Relaxed structures: In0.75Ga0.25As0.6875P0.3125/In0.375Al0.625As on InP(001)

Each layer is strained to the substrate's lattice, and an alloy is one quasirandom cell.

A superlattice of the two layers (Al15As42Ga5In28P6), relaxed in r2SCAN:
96
Lattice="8.3226 0 0 0 8.3226 0 0 0 35.0707" pbc="T T T"
Ga 4.151 8.278 0.64
In 0.055 4.214 0.71
In 4.118 4.209 0.703
In 0.017 8.273 0.679
As 2.203 8.304 2.144
As 6.127 8.293 2.095
P 2.099 4.175 2.223
As 6.236 4.185 2.194
In 2.145 2.109 3.711
In 6.189 2.055 3.68
In 2.15 6.212 3.719
In 6.177 6.265 3.732
As 8.306 2.092 5.187
As 0 6.238 5.176
As 4.194 2.097 5.376
As 4.165 6.229 5.388
Ga 4.177 8.322 6.71
In 8.297 8.314 6.71
Ga 4.221 4.168 6.769
In 8.244 4.182 6.767
As 2.177 0.014 8.097
As 2.184 4.15 8.129
P 6.111 4.253 8.226
As 6.134 8.24 8.191
In 6.182 2.111 9.65
Ga 6.125 6.217 9.615
In 2.168 6.261 9.648
In 2.136 2.062 9.684
P 8.315 2.097 11.04
As 8.208 6.225 10.959
P 4.26 6.328 11.12
P 4.169 1.987 11.199
In 8.293 0.023 12.494
In 0.02 4.138 12.542
In 4.151 4.171 12.528
Ga 4.201 8.311 12.495
As 2.183 8.316 13.921
As 6.147 0.02 13.995
P 2.097 4.154 14.007
As 6.234 4.137 14.065
In 2.129 2.099 15.513
In 2.117 6.213 15.48
In 6.208 6.253 15.55
In 6.198 2.066 15.625
As 0.021 6.166 17.024
As 0.031 2.153 17.099
As 4.141 6.243 17.133
As 4.13 2.073 17.226
Al 0.009 4.196 18.466
Al 4.155 4.197 18.503
In 0.021 8.287 18.544
Al 4.146 8.28 18.519
As 2.076 4.268 19.844
As 6.249 4.265 19.825
As 2.202 8.217 19.993
As 6.128 8.217 19.956
In 6.207 2.118 21.344
In 2.119 2.124 21.361
Al 2.112 6.198 21.376
Al 6.214 6.202 21.357
As 8.32 6.233 22.671
As 8.32 2.075 22.842
As 4.168 6.118 22.782
As 4.168 2.182 22.956
In 0 4.197 24.329
Al 4.166 4.19 24.324
In 0 8.273 24.327
In 4.165 8.274 24.323
As 2.194 4.174 25.788
As 6.133 4.174 25.79
As 2.083 8.316 25.909
As 6.244 8.316 25.911
Al 2.115 2.12 27.186
Al 6.213 2.12 27.185
Al 2.115 6.209 27.177
Al 6.212 6.208 27.176
As 0.001 6.112 28.441
As 0.001 2.21 28.493
As 4.166 2.089 28.606
As 4.166 6.238 28.556
Al 4.165 4.194 29.945
Al 4.169 8.294 29.932
In 8.318 8.297 29.887
Al 0 4.194 29.96
As 2.097 4.262 31.302
As 6.23 4.263 31.312
As 2.172 8.227 31.335
As 6.155 8.23 31.362
In 2.115 2.083 32.774
In 6.212 2.094 32.802
Al 2.109 6.248 32.772
Al 6.218 6.24 32.796
As 0.015 6.235 34.094
As 4.15 6.313 34.191
As 0.015 2.092 34.287
As 4.15 2.006 34.381
